Relaxed point defects in PBrZn2 (I-42d)

Each is one defect in a periodic cell, named by the atoms that it adds and removes. Nearby atoms may have rearranged, and its site needn't be the most stable one. Unless it was free, the lattice is the bulk crystal's, which may come from another functional.

Zn in place of one P atom (Br12P11Zn25, charge -3), relaxed in r2SCAN:
48
Lattice="2.8542 -8.5627 -5.7529 2.8542 8.5627 -5.7529 8.5627 -2.8542 5.7529" pbc="T T T"
P 5.783 -2.757 -8.638
Br 8.676 -0.073 -8.533
Zn 4.305 -3.704 -7.206
Zn 7.282 -1.908 -7.194
Zn 4.302 1.845 -7.209
Br 5.874 -5.487 -5.793
P 8.462 2.737 -5.827
P 2.897 2.917 -5.758
Br 5.769 5.594 -5.754
P 2.825 -2.838 -5.692
P 8.683 -2.804 -5.662
Br 5.651 -0.042 -5.7
Br 11.254 0.156 -5.686
Zn 13.026 -2.256 -5.297
Zn 2.696 7.055 -4.879
Zn 3.898 -7.299 -4.557
Zn 7.572 -4.267 -4.318
Zn 7.459 1.339 -4.337
Zn 3.939 4.301 -4.261
Zn 9.639 -1.382 -4.179
Zn 3.625 -1.389 -4.122
P 2.892 -5.818 -2.964
Br 11.32 2.716 -2.992
P 8.483 5.609 -3.003
Br 5.709 2.804 -2.871
P 8.556 -5.687 -2.846
Br 5.673 -2.842 -2.831
P 8.492 0.008 -2.803
P 2.634 0.03 -2.654
Br 11.229 -2.787 -2.589
Zn 7.111 -6.778 -1.469
Zn 4.278 1.021 -1.465
Zn 4.144 -4.727 -1.421
Zn 9.929 -4.631 -1.351
Zn 7.078 -1.056 -1.377
Zn 9.988 1.079 -1.448
Zn 7.313 4.729 -1.292
Zn 0.979 -0.128 -0.821
Br 8.469 2.775 -0.05
P 5.657 0.006 0.045
Br 8.464 -2.889 0.068
Zn 10.334 -7.227 1.417
Zn 6.62 -4.487 1.423
Zn 4.587 -1.508 1.364
Zn 6.744 1.455 1.44
Zn 10.559 -1.32 1.545
Br 8.639 0.248 2.73
Zn 7.55 -2.319 3.802

Zn in place of one P atom (Br12P11Zn25, charge +2, atomic moments summing to 0.5 μB), relaxed in r2SCAN:
48
Lattice="2.8542 -8.5627 -5.7529 2.8542 8.5627 -5.7529 8.5627 -2.8542 5.7529" pbc="T T T"
P 5.589 2.654 -8.773
P 5.703 -2.831 -8.692
Br 8.628 -0.08 -8.607
Zn 4.156 -3.753 -7.323
Zn 4.247 1.643 -7.158
Zn 7.034 -1.923 -7.119
Br 5.591 5.633 -5.871
Br 5.673 -0.037 -5.753
P 8.411 2.862 -5.813
Br 5.738 -5.715 -5.739
P 8.557 -2.844 -5.739
Br 11.279 0.05 -5.738
Zn 13.732 -1.928 -4.951
Zn 3.869 -1.365 -4.328
Zn 9.469 -1.348 -4.311
Zn 3.815 4.203 -4.305
Zn 7.568 -4.212 -4.231
Zn 13.114 -4.154 -4.173
Zn 7.431 1.534 -4.243
Zn 4.658 -6.773 -3.867
Br 5.603 -2.881 -2.869
P 2.774 0.062 -2.879
P 8.467 0.061 -2.868
Br 11.384 2.717 -2.924
P 8.525 -5.71 -2.845
Br 5.655 2.892 -2.826
P 8.692 5.673 -2.768
Br 11.223 -2.846 -2.749
Zn 1.708 -1.647 -1.931
Zn 4.146 -4.685 -1.537
Zn 7.138 -6.687 -1.353
Zn 9.903 -4.68 -1.37
Zn 7.097 -1.04 -1.443
Zn 4.232 0.958 -1.388
Zn 9.933 0.958 -1.4
Zn 7.168 4.689 -1.383
P 11.396 -5.69 0.019
Br 8.469 -2.856 0.017
P 11.416 -0.058 -0.028
P 5.738 0.041 0.016
Br 8.611 2.928 0.044
Zn 10.347 -7.264 1.257
Zn 6.576 -4.204 1.299
Zn 10.279 -1.454 1.358
Zn 6.763 1.536 1.403
Zn 4.974 -1.328 1.613
Br 8.583 0.086 2.773
Zn 7.381 -1.738 4.238

Zn in place of one P atom (Br12P11Zn25, charge +4, atomic moments summing to 0.6 μB), relaxed in r2SCAN:
48
Lattice="2.8542 -8.5627 -5.7529 2.8542 8.5627 -5.7529 8.5627 -2.8542 5.7529" pbc="T T T"
P 5.82 -2.945 -8.657
P 5.663 2.762 -8.656
Zn 7.102 -1.746 -7.223
Zn 4.462 -3.908 -7.091
Zn 4.617 1.733 -6.89
Br 5.785 -5.799 -5.769
P 2.949 -2.88 -5.758
P 8.517 -2.834 -5.826
P 2.887 2.765 -5.79
Br 5.664 5.64 -5.812
Br 5.81 -0.044 -5.688
Zn 9.544 -1.422 -4.435
Zn 7.568 -4.232 -4.316
Zn 3.921 -1.412 -4.321
Zn 7.66 1.464 -4.279
Zn 3.931 4.097 -4.272
Zn 4.579 -6.762 -3.88
Zn 12.665 -4.821 -3.893
Br 5.766 -8.668 -2.973
P 8.568 -5.734 -2.951
Br 11.377 -3.027 -2.932
Br 5.726 -2.876 -2.905
P 8.692 0.009 -2.857
P 2.864 0.062 -2.921
Br 5.769 2.823 -2.905
Br 11.407 2.854 -2.861
Zn 11.377 -0.19 -2.814
Zn 1.845 -1.627 -1.91
Zn 7.035 4.782 -1.577
Zn 7.152 -6.715 -1.497
Zn 4.283 -4.673 -1.509
Zn 7.223 -1.159 -1.53
Zn 4.401 0.951 -1.529
Zn 10.001 -4.853 -1.444
Zn 9.859 1.126 -1.178
Br 8.649 -8.571 -0.209
P 5.701 -5.733 -0.079
Br 8.605 -2.934 -0.072
P 5.796 -0.101 -0.115
Br 8.53 2.893 -0.059
Zn 6.794 -4.243 1.224
Zn 4.736 -1.577 1.233
Zn 10.477 -7.224 1.32
Zn 10.308 -1.565 1.292
Zn 6.633 1.379 1.35
P 5.733 -2.958 2.762
Br 8.647 0.036 2.788
Zn 6.804 -1.241 3.659

Zn in place of one P atom (Br12P11Zn25, charge -2, atomic moments summing to 0.5 μB), relaxed in r2SCAN:
48
Lattice="2.8542 -8.5627 -5.7529 2.8542 8.5627 -5.7529 8.5627 -2.8542 5.7529" pbc="T T T"
Zn 6.645 0.942 -9.561
P 5.782 -2.609 -8.808
P 5.715 2.794 -8.582
Br 8.788 -0.106 -8.355
Zn 4.281 -3.587 -7.407
Zn 7.246 -1.996 -7.211
Zn 4.186 1.864 -7.167
Br 5.797 -5.243 -5.963
P 8.572 2.77 -5.754
P 8.659 -2.83 -5.674
Br 11.448 -0.049 -5.706
Br 5.6 0.034 -5.646
Br 5.9 5.542 -5.634
Zn 3.083 7.321 -4.942
Zn 7.48 -4.25 -4.338
Zn 3.727 -1.384 -4.302
Zn 7.434 1.471 -4.258
Zn 9.609 -1.387 -4.199
Zn 3.933 4.276 -4.236
Br 11.295 2.545 -3.086
P 8.497 -5.665 -2.879
Br 5.589 -2.831 -2.877
Br 5.729 2.905 -2.869
Br 11.332 -2.766 -2.776
P 2.47 -0.172 -2.813
P 8.44 0.006 -2.826
P 8.681 5.643 -2.781
Zn 0.813 -1.388 -1.565
Zn 9.925 -4.585 -1.464
Zn 6.868 -0.958 -1.507
Zn 7.232 -6.794 -1.359
Zn 4.262 -4.733 -1.376
Zn 7.186 4.628 -1.382
Zn 9.827 0.984 -1.308
Zn 3.451 0.658 -0.876
Zn 0.953 0.801 -0.411
P 11.384 -5.68 -0.078
Br 8.432 -2.83 -0.031
P 5.479 0.038 0.001
Br 8.475 2.833 -0.039
P 11.376 0.031 0.074
Zn 10.54 -7.349 1.246
Zn 6.621 1.513 1.339
Zn 6.681 -4.346 1.436
Zn 4.837 -1.52 1.51
Zn 10.338 -1.433 1.478
Br 8.536 0.277 2.595
Zn 7.533 -1.924 4.135

Zn in place of one P atom (Br12P11Zn25, charge -4, atomic moments summing to 0.4 μB), relaxed in r2SCAN:
48
Lattice="2.8542 -8.5627 -5.7529 2.8542 8.5627 -5.7529 8.5627 -2.8542 5.7529" pbc="T T T"
P 5.866 -2.824 -8.617
Br 8.637 -0.078 -8.557
Zn 7.501 -2.086 -7.286
Zn 4.288 1.845 -7.207
Zn 4.361 -3.686 -7.146
Zn 10.874 -3.304 -6.501
Br 5.864 -5.474 -5.759
P 8.448 2.691 -5.843
Br 5.74 5.551 -5.804
Br 5.588 -0.017 -5.677
Br 11.295 0.176 -5.664
P 8.789 -2.822 -5.627
Zn 12.941 -2.601 -5.482
Zn 2.968 7.058 -4.781
Zn 3.573 -7.241 -4.655
Zn 7.634 -4.284 -4.34
Zn 7.375 1.366 -4.318
Zn 3.939 4.198 -4.256
Zn 3.598 -1.287 -4.201
Zn 9.566 -1.324 -4.143
P 2.851 -5.772 -2.956
Br 11.267 2.738 -2.99
P 8.345 5.583 -3.039
Br 5.674 2.776 -2.904
P 8.552 -5.72 -2.843
Br 5.684 -2.841 -2.815
P 8.446 0.064 -2.78
P 2.6 0.034 -2.652
Br 11.239 -2.773 -2.6
Zn 7.122 -6.826 -1.457
Zn 4.253 1.052 -1.496
Zn 4.171 -4.731 -1.446
Zn 9.943 -4.64 -1.385
Zn 7.036 -1.046 -1.384
Zn 9.917 1.099 -1.386
Zn 0.907 -0.117 -0.917
Br 8.469 -2.869 0.039
P 5.612 0.028 0.029
P 11.419 0.034 -0.021
Br 8.501 2.678 0.037
P 11.385 -5.673 0.062
Zn 4.546 -1.506 1.316
Zn 6.521 -4.495 1.426
Zn 6.754 1.436 1.428
Zn 10.301 -7.155 1.458
Zn 10.516 -1.379 1.494
Br 8.632 0.25 2.8
Zn 7.519 -2.349 3.584
